Relaxed point defects in LuAuMg2O4 (P-3m1)

Each is one defect in a periodic cell, named by the atoms that it adds and removes. Nearby atoms may have rearranged, and its site needn't be the most stable one. Unless it was free, the lattice is the bulk crystal's, which may come from another functional.

Mg in place of one O atom (Au9Lu9Mg19O35, charge -3, atomic moments summing to 0.7 μB), loosely relaxed in r2SCAN:
72
Lattice="10.0444 0 0 5.0222 8.6987 0 0 0 11.1788" pbc="T T T"
Lu 3.357 0.039 0.025
Lu 6.706 0.041 0.015
Lu 10.054 0.059 0.082
Lu 8.377 2.936 0.067
Lu 10.053 5.862 0.058
Lu 1.712 2.96 0.399
O 5.033 4.883 0.7
O 11.829 5.093 1.002
O 3.544 1.897 1.13
O 6.669 1.977 1.123
O 8.303 4.922 1.072
O 6.722 7.755 1.113
O 13.378 7.78 1.071
O 10.063 7.797 1.164
O 9.907 1.901 1.258
Mg 4.965 4.735 2.551
O 11.806 3.07 2.756
Mg 6.681 1.987 3.047
Mg 8.219 4.953 3.03
Mg 11.846 4.983 2.963
Mg 6.746 7.662 3.037
Mg 13.345 7.737 2.983
Mg 3.324 1.98 3.067
Mg 10.036 7.774 3.08
Mg 10.097 2.253 3.166
O 6.411 5.753 3.345
O 3.554 5.852 3.308
O 3.341 0.028 3.535
O 6.693 0.045 3.514
O 5.013 2.954 3.488
O 8.291 3.031 3.538
O 10.044 5.821 3.483
Mg 4.899 6.036 4.777
Au 0.039 0.005 5.008
Au 6.745 0.043 5.563
Au 3.302 0.086 5.611
Au 11.243 2.399 5.587
Au 5.014 3.036 5.57
Au 8.333 2.998 5.616
Au 10.115 5.745 5.585
Au 12.728 4.822 5.707
Au 7.398 6.012 5.742
O 0.019 0.016 7.584
O 6.747 0.018 7.6
O 5.041 2.913 7.65
O 3.345 0.05 7.676
O 8.407 2.919 7.674
O 10.084 5.775 7.674
O 1.647 2.85 7.848
Mg 5.049 0.971 8.092
Mg 8.451 0.967 8.132
Mg 6.725 3.901 8.103
Mg 5.043 6.836 8.148
Mg 8.393 6.784 8.14
Mg 11.761 6.762 8.109
Mg 3.292 3.828 8.19
Mg 1.629 0.967 8.254
Mg 10.102 3.845 8.273
O 3.388 5.799 8.31
O 6.696 5.818 8.352
O 5.045 0.946 10.018
O 6.772 3.725 10.035
O 11.576 6.918 10.036
O 8.382 1.02 10.087
O 3.254 3.714 10.138
O 8.517 6.889 10.077
O 5.043 7.005 10.091
O 1.676 1.048 10.227
O 10.078 3.885 10.232
Lu 13.372 5.832 10.74
Lu 6.72 5.827 10.774
Lu 5.031 2.879 11.037

Mg in place of one Au atom (Au8Lu9Mg19O36, charge +1), loosely relaxed in r2SCAN:
72
Lattice="10.0444 0 0 5.0222 8.6987 0 0 0 11.1788" pbc="T T T"
Lu 1.677 2.893 0
Lu 8.372 2.896 0
Lu 6.698 5.802 -0.001
Lu 10.045 5.801 0.005
O 3.352 1.931 1.104
O 6.699 1.93 1.106
O 10.046 1.922 1.111
O 5.025 4.831 1.104
O 8.368 4.829 1.111
O 11.725 4.828 1.108
O 6.691 7.736 1.113
O 10.047 7.737 1.111
O 13.403 7.737 1.11
Mg 3.358 1.935 3.046
Mg 6.7 1.932 3.048
Mg 10.051 1.916 3.042
Mg 5.027 4.831 3.047
Mg 6.688 7.742 3.043
Mg 13.411 7.739 3.037
Mg 8.374 4.831 3.055
Mg 11.723 4.831 3.051
Mg 10.049 7.731 3.053
O 3.341 0.002 3.544
O 1.676 2.886 3.545
O 5.029 2.899 3.543
O 8.381 2.886 3.548
O 3.357 5.811 3.545
O 6.694 5.81 3.547
O 10.048 5.797 3.543
O 11.737 8.695 3.546
O 5.024 8.697 3.683
Au 3.296 0.012 5.589
Au 1.659 2.842 5.589
Au 8.403 2.843 5.589
Au 5.03 2.899 5.59
Au 10.047 5.796 5.588
Au 6.671 5.853 5.589
Au 13.413 5.858 5.589
Au 11.784 8.686 5.59
Mg 15.04 8.689 5.587
O 5.021 8.696 7.491
O 3.336 0 7.632
O 1.67 2.884 7.633
O 5.025 2.898 7.635
O 8.379 2.885 7.631
O 3.353 5.81 7.632
O 6.692 5.81 7.63
O 10.044 5.796 7.636
O 11.733 8.694 7.633
Mg 1.658 0.954 8.138
Mg 5.023 0.964 8.125
Mg 8.385 0.955 8.14
Mg 3.349 3.863 8.125
Mg 6.699 3.865 8.123
Mg 10.046 3.864 8.132
Mg 5.023 6.78 8.137
Mg 8.373 6.764 8.131
Mg 11.715 6.761 8.133
O 1.669 0.96 10.067
O 5.026 0.961 10.067
O 8.381 0.961 10.068
O 3.348 3.868 10.068
O 6.703 3.869 10.066
O 10.048 3.865 10.075
O 5.026 6.772 10.065
O 8.372 6.765 10.073
O 11.721 6.764 10.074
Lu 5.027 2.897 11.173
Lu 3.354 5.802 11.178
Lu 5.026 8.696 11.175
Lu 8.371 8.697 11.177
Lu 11.722 8.697 11.177

Au in place of one O atom (Au10Lu9Mg18O35, charge +1), loosely relaxed in r2SCAN:
72
Lattice="10.0444 0 0 5.0222 8.6987 0 0 0 11.1788" pbc="T T T"
Lu 1.682 2.887 0.006
Lu 5.024 2.883 0.002
Lu 8.368 2.883 0.003
Lu 8.373 8.687 0.008
O 3.356 1.921 1.109
O 6.692 1.911 1.098
O 10.053 1.892 1.149
O 5.018 4.823 1.097
O 8.393 4.828 1.072
O 11.689 4.842 1.053
O 6.668 7.722 1.126
O 10.047 7.694 1.089
O 13.404 7.719 1.095
Mg 3.364 1.923 3.044
Mg 6.682 1.903 3.034
Mg 5.014 4.778 3.03
Mg 8.386 4.791 2.997
Mg 11.636 4.822 2.963
Mg 6.819 7.607 3.039
Mg 13.158 7.577 2.977
Mg 10.002 7.716 3.029
Mg 10.063 2.071 3.071
O 5.03 2.868 3.543
O 8.328 2.898 3.519
O 1.739 2.967 3.519
O 6.739 5.685 3.511
O 13.304 5.654 3.489
O 10.011 5.789 3.527
O 8.366 8.694 3.528
O 11.651 8.676 3.517
Au 4.866 7.447 4.895
Au 10.285 1.088 5.536
Au 3.356 0.008 5.59
Au 5.05 2.886 5.596
Au 8.256 2.934 5.585
Au 1.854 3.106 5.582
Au 13.211 5.577 5.564
Au 6.831 5.666 5.585
Au 10.015 5.788 5.587
Au 11.685 8.687 5.578
O 3.363 0.008 7.638
O 1.727 2.94 7.626
O 5.044 2.889 7.65
O 8.353 2.899 7.637
O 3.343 5.772 7.603
O 6.712 5.781 7.629
O 10.039 5.791 7.642
O 11.734 8.692 7.626
O 0.03 0.029 7.744
Mg 8.398 0.946 8.128
Mg 5.04 0.954 8.126
Mg 10.046 3.85 8.111
Mg 5.033 6.805 8.093
Mg 8.366 6.777 8.115
Mg 11.722 6.763 8.1
Mg 1.69 0.967 8.151
Mg 3.395 3.862 8.159
Mg 6.699 3.86 8.151
O 11.733 6.762 10.043
O 5.017 0.95 10.074
O 1.7 0.973 10.097
O 8.355 0.967 10.085
O 3.353 3.847 10.085
O 10.046 3.819 10.056
O 6.7 3.851 10.087
O 5.023 6.731 10.055
O 8.347 6.772 10.059
Lu 10.037 5.788 11.1
Lu 5.024 8.683 11.118
Lu 3.351 5.78 11.15
Lu 6.694 5.782 11.169
Lu 11.71 8.687 11.158

Au in place of one O atom (Au10Lu9Mg18O35, charge -1), loosely relaxed in r2SCAN:
72
Lattice="10.0444 0 0 5.0222 8.6987 0 0 0 11.1788" pbc="T T T"
Lu 5.022 2.868 0.002
Lu 3.348 5.754 0.002
Lu 6.694 5.75 0.016
Lu 1.671 2.858 0.086
Lu 8.375 2.852 0.071
O 6.667 7.725 0.971
O 13.42 7.728 0.958
O 10.044 1.812 1.12
O 3.387 1.893 1.136
O 6.661 1.892 1.128
O 5.016 4.789 1.13
O 8.418 4.824 1.094
O 11.671 4.838 1.089
O 10.044 7.66 1.087
Mg 13.195 7.523 2.839
Mg 6.851 7.523 2.863
Mg 8.436 4.704 3.022
Mg 11.633 4.724 3.013
Mg 10.026 7.651 3.032
Mg 10.048 1.802 3.122
Mg 3.363 1.878 3.071
Mg 6.672 1.871 3.063
Mg 5.011 4.807 3.073
O 1.688 2.839 3.485
O 8.354 2.81 3.501
O 6.797 5.621 3.457
O 13.273 5.629 3.465
O 10.031 5.738 3.546
O 8.378 8.627 3.484
O 11.675 8.622 3.472
O 5.021 2.857 3.558
Au 4.98 7.931 4.463
Au 6.731 5.749 5.521
Au 13.348 5.761 5.532
Au 11.728 8.668 5.54
Au 5.026 2.892 5.615
Au 8.169 3.023 5.589
Au 1.893 3.111 5.578
Au 10.033 5.774 5.604
Au 8.344 8.668 5.553
Au 10.124 1.194 6.002
O 3.355 0.025 7.611
O 6.705 0.024 7.601
O 6.681 5.837 7.579
O 13.417 5.846 7.591
O 5.029 2.933 7.676
O 1.77 3.047 7.68
O 8.294 3.013 7.681
O 10.04 5.815 7.66
Mg 1.691 1.037 8.146
Mg 5.031 0.986 8.103
Mg 8.386 1.019 8.125
Mg 10.048 3.858 8.122
Mg 5.031 6.811 8.113
Mg 8.353 6.792 8.088
Mg 11.733 6.79 8.083
Mg 3.402 3.941 8.183
Mg 6.665 3.931 8.175
O 0.016 0.004 8.431
O 8.35 6.741 10.034
O 11.73 6.742 10.028
O 5.02 0.945 10.051
O 8.226 1.044 10.079
O 1.825 1.053 10.093
O 3.345 3.836 10.113
O 6.702 3.839 10.109
O 10.046 3.787 10.083
O 5.026 6.548 10.056
Lu 5.025 8.665 10.771
Lu 10.042 5.763 11.082
Lu 8.384 8.677 11.169
Lu 11.703 8.678 11.157

Au in place of one O atom (Au10Lu9Mg18O35, charge -3), loosely relaxed in r2SCAN:
72
Lattice="10.0444 0 0 5.0222 8.6987 0 0 0 11.1788" pbc="T T T"
Lu 8.363 8.646 0.04
Lu 6.675 5.74 0.055
Lu 1.641 2.817 0.39
O 13.395 7.722 0.919
O 9.85 1.694 1.018
O 6.639 7.69 1.042
O 6.656 1.87 1.078
O 5.008 4.749 1.125
O 8.382 4.781 1.108
O 11.679 4.947 1.106
O 10.04 7.649 1.099
O 3.511 1.812 1.152
O 11.602 2.776 2.701
Mg 13.24 7.594 2.816
Mg 9.969 1.799 2.999
Mg 6.645 1.858 3.007
Mg 8.386 4.727 3.04
Mg 6.669 7.61 2.97
Mg 9.974 7.647 3.041
Mg 3.268 1.915 3.105
Mg 11.678 4.695 3.068
Mg 4.983 4.771 3.067
O 13.338 5.742 3.408
O 11.639 8.621 3.434
O 5.029 2.828 3.534
O 8.299 2.819 3.494
O 6.725 5.675 3.47
O 10.01 5.731 3.545
O 8.313 8.623 3.513
Au 4.815 8.26 4.68
Au 2.344 3.564 5.46
Au 6.702 5.751 5.535
Au 3.451 5.955 5.524
Au 11.721 8.649 5.501
Au 5.084 2.858 5.619
Au 8.225 2.908 5.589
Au 10.039 5.725 5.618
Au 8.288 8.651 5.589
Au 10.674 1.668 5.855
O 6.71 5.798 7.596
O 3.412 5.851 7.624
O 11.747 8.691 7.567
O 5.04 2.899 7.709
O 8.338 2.958 7.68
O 10.051 5.766 7.691
O 8.383 8.674 7.659
Mg 8.455 0.965 8.029
O 1.713 2.911 7.984
Mg 5.043 0.948 8.087
Mg 6.688 3.885 8.146
Mg 8.374 6.748 8.116
Mg 5.07 6.788 8.127
Mg 11.745 6.755 8.066
Mg 10.095 3.803 8.211
Mg 3.333 3.874 8.199
Mg 1.724 1.015 8.29
O 5.08 8.682 8.414
O 4.989 0.894 10.025
O 8.177 1.006 9.981
O 11.704 6.723 10.004
O 6.677 3.852 10.078
O 5.035 6.537 10.064
O 8.328 6.715 10.06
O 1.785 1.032 10.248
O 3.316 3.814 10.17
O 10.038 3.786 10.178
Lu 15.028 8.659 10.765
Lu 4.992 2.84 11.131
Lu 10.036 5.74 11.117
Lu 11.683 8.656 11.126
Lu 8.335 2.835 11.159
Lu 3.33 5.73 11.169

Au in place of one O atom (Au10Lu9Mg18O35, charge -2, atomic moments summing to 0.6 μB), loosely relaxed in r2SCAN:
72
Lattice="10.0444 0 0 5.0222 8.6987 0 0 0 11.1788" pbc="T T T"
Lu 8.334 2.84 -0.001
Lu 8.361 8.647 0.044
Lu 6.674 5.747 0.057
Lu 1.645 2.825 0.391
O 9.852 1.689 1.049
O 13.407 7.721 0.959
O 3.516 1.817 1.141
O 6.652 1.877 1.087
O 5.002 4.753 1.117
O 8.382 4.788 1.114
O 11.684 4.965 1.103
O 10.037 7.648 1.104
O 6.622 7.702 1.073
O 11.63 2.808 2.716
Mg 13.213 7.61 2.847
Mg 6.635 1.868 3.01
Mg 9.973 1.885 3.001
Mg 8.378 4.746 3.044
Mg 4.995 4.765 3.048
Mg 6.714 7.617 2.998
Mg 9.979 7.652 3.04
Mg 3.286 1.918 3.088
Mg 11.678 4.725 3.051
O 13.357 5.754 3.43
O 8.285 2.833 3.512
O 6.712 5.692 3.484
O 8.331 8.638 3.523
O 11.637 8.635 3.456
O 5.028 2.843 3.554
O 10.011 5.736 3.56
Au 4.807 8.198 4.737
Au 2.36 3.564 5.455
Au 6.707 5.76 5.549
Au 3.447 5.949 5.516
Au 11.702 8.654 5.52
Au 5.104 2.862 5.622
Au 8.233 2.898 5.595
Au 10.03 5.727 5.624
Au 8.32 8.652 5.595
Au 10.747 1.677 5.661
O 3.398 5.824 7.6
O 6.711 5.783 7.603
O 11.731 8.675 7.573
O 5.039 2.888 7.699
O 8.348 2.918 7.664
O 10.045 5.747 7.689
O 8.375 8.663 7.657
O 1.686 2.869 7.904
Mg 5.03 0.937 8.098
Mg 8.408 0.949 8.069
Mg 6.695 3.869 8.146
Mg 8.372 6.738 8.127
Mg 11.734 6.739 8.075
Mg 5.062 6.77 8.123
Mg 3.312 3.84 8.193
Mg 10.091 3.787 8.215
Mg 1.716 0.993 8.278
O 5.061 8.686 8.281
O 4.992 0.89 10.034
O 8.19 0.997 10.005
O 11.71 6.733 10.01
O 6.689 3.855 10.076
O 5.034 6.56 10.059
O 8.321 6.721 10.068
O 1.771 1.025 10.232
O 3.301 3.811 10.156
O 10.042 3.778 10.178
Lu 15.027 8.661 10.779
Lu 4.997 2.844 11.119
Lu 10.033 5.745 11.113
Lu 11.681 8.655 11.148
Lu 3.33 5.736 11.16

Au in place of one O atom (Au10Lu9Mg18O35, charge -4, atomic moments summing to 0.5 μB), loosely relaxed in r2SCAN:
72
Lattice="10.0444 0 0 5.0222 8.6987 0 0 0 11.1788" pbc="T T T"
Lu 6.663 5.715 0.034
Lu 8.342 8.62 0.033
Lu 1.643 2.797 0.366
Lu 3.338 5.728 0.362
O 9.852 1.705 1.009
O 11.483 4.868 1.016
O 13.412 7.86 1.005
O 6.653 1.859 1.104
O 8.373 4.776 1.083
O 10.009 7.613 1.085
O 6.628 7.672 1.071
O 3.516 1.759 1.151
O 5.172 4.625 1.153
O 11.668 2.842 2.677
O 13.328 5.717 2.671
Mg 9.998 1.943 2.947
Mg 13.284 7.611 2.94
Mg 6.626 1.874 3.025
Mg 8.337 4.774 3.01
Mg 11.656 4.769 2.962
Mg 6.683 7.635 2.995
Mg 9.991 7.646 3.013
Mg 3.262 1.898 3.089
Mg 4.924 4.777 3.096
O 8.285 2.861 3.474
O 6.679 5.711 3.508
O 9.971 5.746 3.547
O 8.341 8.615 3.507
O 11.637 8.636 3.465
O 4.988 2.816 3.59
Au 14.992 8.635 4.662
Au 2.491 4.237 5.436
Au 11.685 8.62 5.54
Au 11.129 2.045 5.587
Au 8.301 2.846 5.555
Au 6.686 5.728 5.582
Au 9.998 5.737 5.625
Au 3.804 6.503 5.557
Au 8.319 8.61 5.576
Au 5.013 2.802 5.659
O 8.358 2.832 7.622
O 6.681 5.712 7.65
O 8.35 8.616 7.643
O 11.706 8.602 7.606
O 5 2.813 7.733
O 10.032 5.72 7.71
O 1.709 2.819 7.901
O 3.359 5.664 7.901
Mg 5.013 0.867 8.105
Mg 8.403 0.86 8.055
Mg 6.686 3.782 8.112
Mg 8.338 6.691 8.09
Mg 1.672 0.925 8.241
Mg 10.091 3.737 8.155
Mg 4.977 6.646 8.237
Mg 11.781 6.65 8.151
Mg 3.302 3.796 8.357
O 5.044 8.592 8.355
O 4.974 0.859 10.033
O 8.156 0.992 9.983
O 6.676 3.814 10.037
O 8.27 6.724 10.021
O 9.982 3.743 10.094
O 11.712 6.734 10.092
O 1.767 0.993 10.202
O 4.962 6.523 10.198
O 3.283 3.804 10.319
Lu 14.995 8.639 10.767
Lu 10.006 5.726 11
Lu 5.005 2.81 11.142
Lu 8.32 2.823 11.161
Lu 11.677 8.631 11.164

Au in place of one Lu atom (Au10Lu8Mg18O36, charge -2), loosely relaxed in r2SCAN:
72
Lattice="10.0444 0 0 5.0222 8.6987 0 0 0 11.1788" pbc="T T T"
Lu 3.302 0.006 0.002
Lu 6.744 0.003 -0.001
Lu 5.023 2.9 0
Lu 6.672 5.839 0.004
Lu 10.047 5.803 0.002
Lu 13.414 5.839 0.003
O 3.357 1.938 1.141
O 6.689 1.937 1.139
O 5.021 4.827 1.14
O 8.376 4.83 1.082
O 11.716 4.831 1.083
O 10.046 7.734 1.081
O 10.046 2.194 1.215
O 6.944 7.591 1.23
O 13.162 7.598 1.221
Mg 8.373 4.833 3.001
Mg 11.723 4.834 3.002
Mg 10.049 7.735 2.999
Mg 3.359 1.938 3.06
Mg 6.698 1.936 3.059
Mg 10.051 1.946 3.082
Mg 5.026 4.831 3.06
Mg 6.716 7.727 3.092
Mg 13.388 7.727 3.085
O 0.006 0 3.546
O 8.359 2.912 3.55
O 10.047 5.801 3.509
O 3.376 0.013 3.556
O 6.681 0.009 3.551
O 1.698 2.914 3.552
O 5.029 2.902 3.567
O 3.349 5.778 3.555
O 6.702 5.776 3.557
Au 0.002 0.002 5.588
Au 3.384 0.005 5.59
Au 1.693 2.927 5.587
Au 5.026 2.9 5.618
Au 8.361 2.927 5.585
Au 3.335 5.776 5.589
Au 6.71 5.775 5.591
Au 10.045 5.8 5.561
Au 11.688 8.695 5.585
O 10.041 0.001 7.627
O 8.368 2.924 7.62
O 11.719 2.923 7.622
O 6.711 5.789 7.627
O 10.041 5.799 7.614
O 13.372 5.787 7.625
O 8.389 8.69 7.625
O 11.693 8.687 7.619
O 5.022 2.9 7.67
Mg 1.682 0.973 8.088
Mg 8.354 0.973 8.081
Mg 10.043 3.87 8.119
Mg 5.018 6.755 8.093
Mg 8.371 6.765 8.12
Mg 11.711 6.763 8.118
Mg 5.021 0.965 8.177
Mg 3.346 3.866 8.173
Mg 6.697 3.867 8.174
O 8.123 1.11 9.942
O 1.909 1.102 9.952
O 10.047 3.872 10.042
O 5.022 6.507 9.96
O 8.376 6.764 10.042
O 11.715 6.763 10.039
O 5.022 0.969 10.095
O 3.354 3.871 10.091
O 6.692 3.869 10.092
Au 10.045 0.004 11.17
Lu 1.662 2.858 11.176
Lu 8.388 2.855 11.176

Au in place of one Mg atom (Au10Lu9Mg17O36, charge +1), loosely relaxed in r2SCAN:
72
Lattice="10.0444 0 0 5.0222 8.6987 0 0 0 11.1788" pbc="T T T"
Lu 1.696 2.913 0.009
Lu 5.026 2.9 0.001
Lu 8.354 2.909 0.025
Lu 5.023 8.672 -0.001
O 3.352 1.925 1.094
O 6.691 1.92 1.095
O 5.021 4.839 1.094
O 8.381 4.85 1.091
O 11.711 4.851 1.084
O 6.711 7.736 1.087
O 10.043 7.739 1.08
O 13.375 7.733 1.082
O 10.059 1.915 1.218
Mg 3.387 1.927 3.032
Mg 6.664 1.922 3.036
Mg 5.023 4.84 3.047
Mg 8.379 4.882 3.029
Mg 11.703 4.915 3.016
Mg 6.763 7.687 3.018
Mg 13.299 7.683 3.01
Mg 10.033 7.755 3.027
Au 10.137 1.784 3.292
O 3.352 0.01 3.537
O 6.671 0.002 3.536
O 5.023 2.905 3.541
O 6.705 5.792 3.537
O 10.037 5.84 3.539
O 13.382 5.792 3.541
O 8.175 3.032 3.582
O 1.889 3.073 3.583
O 4.999 8.337 3.572
Au 3.347 0.013 5.589
Au 6.688 0 5.59
Au 5.03 2.915 5.589
Au 8.279 2.95 5.592
Au 1.783 2.988 5.595
Au 6.71 5.81 5.588
Au 10.04 5.817 5.589
Au 13.394 5.806 5.589
Au 5.008 8.54 5.577
O 3.338 0.01 7.64
O 6.705 0.007 7.643
O 10.043 0.002 7.615
O 1.676 2.904 7.635
O 5.026 2.909 7.641
O 8.373 2.898 7.638
O 3.355 5.798 7.642
O 6.696 5.798 7.643
O 10.044 5.791 7.64
Mg 1.662 0.975 8.128
Mg 5.023 0.971 8.103
Mg 8.377 0.974 8.13
Mg 3.351 3.867 8.131
Mg 6.703 3.867 8.13
Mg 10.042 3.856 8.134
Mg 5.026 6.765 8.125
Mg 8.368 6.768 8.104
Mg 11.72 6.767 8.101
O 5.021 0.98 10.048
O 8.364 6.767 10.048
O 11.724 6.766 10.045
O 1.64 0.988 10.083
O 8.408 0.99 10.087
O 10.043 3.828 10.092
O 3.339 3.86 10.076
O 6.715 3.859 10.08
O 5.025 6.778 10.069
Lu 3.35 0.004 11.141
Lu 6.694 0.004 11.138
Lu 10.044 5.808 11.14
Lu 6.699 5.801 11.17
Lu 13.393 5.803 11.162

Au in place of one Mg atom (Au10Lu9Mg17O36, charge -1), loosely relaxed in r2SCAN:
72
Lattice="10.0444 0 0 5.0222 8.6987 0 0 0 11.1788" pbc="T T T"
Lu 8.371 2.896 0.02
O 10.035 1.934 0.95
O 3.341 1.938 1.095
O 6.672 1.919 1.087
O 5.006 4.841 1.102
O 8.37 4.858 1.084
O 11.7 4.857 1.067
O 6.687 7.738 1.092
O 10.041 7.736 1.077
O 13.36 7.734 1.069
Mg 3.377 1.921 3.042
Mg 6.707 1.938 3.04
Mg 8.372 4.828 3.037
Mg 11.693 4.933 2.996
Mg 6.722 7.722 3.039
Mg 10.041 7.738 3.019
Mg 13.299 7.711 2.997
Mg 5.013 4.84 3.057
O 6.661 0.003 3.517
Au 10.646 1.597 3.529
O 5.029 2.898 3.52
O 6.7 5.802 3.514
O 10.025 5.833 3.514
O 13.372 5.815 3.51
O 8.41 8.679 3.519
O 8.206 3 3.595
O 1.947 3.161 3.645
O 4.936 8.35 3.638
Au 6.679 0.003 5.574
Au 5.035 2.9 5.576
Au 8.31 2.935 5.597
Au 6.698 5.793 5.57
Au 10.026 5.816 5.571
Au 13.381 5.808 5.575
Au 8.382 8.688 5.572
Au 1.839 3.082 5.698
Au 4.94 8.484 5.691
O 3.338 0.004 7.627
O 6.679 0.004 7.632
O 5.028 2.906 7.642
O 6.692 5.794 7.637
O 10.031 5.809 7.631
O 13.389 5.801 7.647
O 8.372 2.899 7.665
O 11.725 2.914 7.728
O 15.052 8.69 7.722
Mg 1.666 0.969 8.11
Mg 5.008 0.974 8.103
Mg 8.352 0.975 8.109
Mg 3.364 3.875 8.133
Mg 6.703 3.863 8.12
Mg 10.031 3.874 8.109
Mg 5.019 6.749 8.128
Mg 8.355 6.771 8.103
Mg 11.712 6.767 8.089
O 1.688 0.955 10.049
O 5.002 0.975 10.049
O 8.333 0.968 10.046
O 10.026 3.896 10.048
O 8.349 6.781 10.049
O 11.709 6.77 10.034
O 3.36 3.879 10.069
O 6.674 3.879 10.066
O 5.019 6.749 10.064
Lu 6.686 0.007 11.134
Lu 10.03 5.808 11.133
Lu 13.387 5.807 11.149
Lu 3.331 0.011 11.169
Lu 10.028 0.022 11.162
Lu 5.015 2.907 11.176
Lu 11.691 2.895 11.164
Lu 6.683 5.803 11.177

Mg in place of one Lu atom (Au19Lu18Mg39O76, charge -1), loosely relaxed in r2SCAN:
152
Lattice="-3.3481 -5.7991 11.1788 -8.3703 -2.8996 -11.1788 1.6741 -14.4979 0" pbc="T T T"
O -6.697 -15.516 -10.086
Mg -6.696 -15.491 -8.157
Mg -6.718 -3.853 -8.157
Mg -5.027 -12.574 -8.13
Mg -6.697 -9.665 -8.128
Mg -8.371 -6.758 -8.122
O -5.022 -8.695 -7.651
O -6.696 -17.398 -7.605
O -5.031 -14.506 -7.646
O -6.698 -11.599 -7.649
O -8.37 -8.696 -7.649
O -6.698 -5.788 -7.646
Au -6.696 -17.398 -5.559
Au -8.364 -14.5 -5.587
Au -5.027 -14.503 -5.587
Au -6.698 -11.597 -5.59
Au -3.352 -11.598 -5.592
Au -8.375 -8.693 -5.589
Au -5.024 -8.694 -5.59
Au -6.697 -5.791 -5.588
Au -5.025 -2.901 -5.589
O -8.372 -20.307 -3.53
O -6.697 -17.399 -3.502
O -8.37 -14.493 -3.527
O -5.018 -14.497 -3.527
O -1.663 -14.494 -3.532
O -10.052 -11.589 -3.534
O -6.698 -11.595 -3.531
O -3.348 -11.597 -3.533
O -8.38 -8.694 -3.531
O -5.025 -8.695 -3.53
O -6.696 -5.797 -3.528
O -3.343 -5.797 -3.527
O -5.018 -2.898 -3.529
Mg -8.376 -10.627 -3.055
Mg -5.022 -10.63 -3.051
Mg -3.341 -1.929 -3.055
Mg -6.703 -19.338 -3.045
Mg -8.373 -16.428 -3.046
Mg -5.019 -16.432 -3.046
Mg -10.045 -13.52 -3.049
Mg -6.693 -13.529 -3.05
Mg -3.339 -13.532 -3.05
Mg -1.667 -10.64 -3.049
Mg -10.066 -7.744 -3.021
Mg -6.705 -7.731 -3.048
Mg -3.347 -7.732 -3.047
Mg -5.021 -4.832 -3.05
O -10.045 -19.335 -1.112
O -6.709 -19.344 -1.1
O -8.375 -16.425 -1.1
O -5.022 -16.434 -1.1
O -1.669 -16.427 -1.111
O 0.045 -13.557 -1.093
O -10.046 -13.515 -1.104
O -6.692 -13.531 -1.104
O -3.332 -13.533 -1.105
O -8.373 -10.631 -1.111
O -5.021 -10.634 -1.104
O -1.662 -10.645 -1.105
O -10.089 -7.758 -1.091
O -6.712 -7.736 -1.104
O -3.349 -7.732 -1.1
O 0.004 -7.729 -1.103
O -5.025 -4.833 -1.103
O -1.669 -4.817 -1.105
Lu -8.408 -20.359 0.001
Lu -10.044 -17.416 0.002
Lu -6.706 -17.41 0.001
Lu -3.333 -17.39 0.001
Lu -8.377 -14.481 0.004
Lu -5.004 -14.498 0
Lu -1.601 -14.495 0.001
Mg 1.674 -14.496 0.001
Lu 0.036 -11.662 0
Lu -6.71 -11.591 0.001
Lu -3.333 -11.604 -0.001
Lu -10.081 -11.534 0.001
Lu -8.442 -8.699 -0.001
Lu -5.04 -8.698 0.001
Lu -1.666 -8.714 -0.004
Lu -6.711 -5.807 -0.001
Lu -3.337 -5.785 -0.001
Lu 0.001 -5.778 -0.002
Lu -1.634 -2.837 -0.001
O -8.375 -18.379 1.105
O -5.019 -18.363 1.103
O -10.047 -15.466 1.104
O -6.694 -15.463 1.1
O -3.331 -15.46 1.103
O 0.046 -15.438 1.091
O -8.381 -12.55 1.105
O -5.022 -12.561 1.104
O -1.671 -12.565 1.112
O -6.712 -9.662 1.105
O -3.352 -9.665 1.104
O 0.004 -9.681 1.103
O -10.088 -9.639 1.093
O -8.374 -6.768 1.112
O -5.021 -6.762 1.101
O -1.668 -6.77 1.1
O -3.335 -3.852 1.101
O 0.001 -3.861 1.113
Mg -5.022 -18.364 3.05
Mg -6.696 -15.464 3.047
Mg -3.338 -15.464 3.048
Mg 0.023 -15.452 3.021
Mg -8.376 -12.556 3.049
Mg -6.704 -9.663 3.05
Mg -3.35 -9.666 3.05
Mg 0.002 -9.675 3.048
Mg -5.024 -6.764 3.047
Mg -1.67 -6.768 3.046
Mg -3.34 -3.858 3.045
Mg -6.702 -21.267 3.056
Mg -5.021 -12.566 3.051
Mg -1.668 -12.569 3.055
O -5.025 -20.298 3.529
O -6.7 -17.399 3.527
O -3.347 -17.398 3.528
O -5.018 -14.501 3.53
O -1.663 -14.502 3.531
O -6.695 -11.599 3.533
O -3.346 -11.601 3.531
O 0.009 -11.606 3.534
O -8.38 -8.702 3.532
O -5.025 -8.698 3.527
O -1.673 -8.702 3.526
O -3.345 -5.797 3.502
O -1.671 -2.888 3.531
Au -5.018 -20.295 5.589
Au -3.347 -17.405 5.588
Au -5.018 -14.502 5.59
Au -1.667 -14.503 5.589
Au -6.692 -11.598 5.592
Au -3.345 -11.599 5.59
Au -5.017 -8.693 5.587
Au -1.68 -8.695 5.587
Au -3.346 -5.798 5.559
Au -1.674 -2.899 5.59
O -3.345 -17.407 7.646
O -1.673 -14.5 7.649
O -3.345 -11.597 7.649
O -5.013 -8.69 7.646
O -3.347 -5.798 7.605
O -5.021 -14.501 7.651
Mg -1.673 -16.437 8.123
Mg -3.346 -13.531 8.128
Mg -5.017 -10.622 8.13
Mg -3.325 -19.343 8.157
Mg -3.347 -7.705 8.156
O -3.347 -7.681 10.085
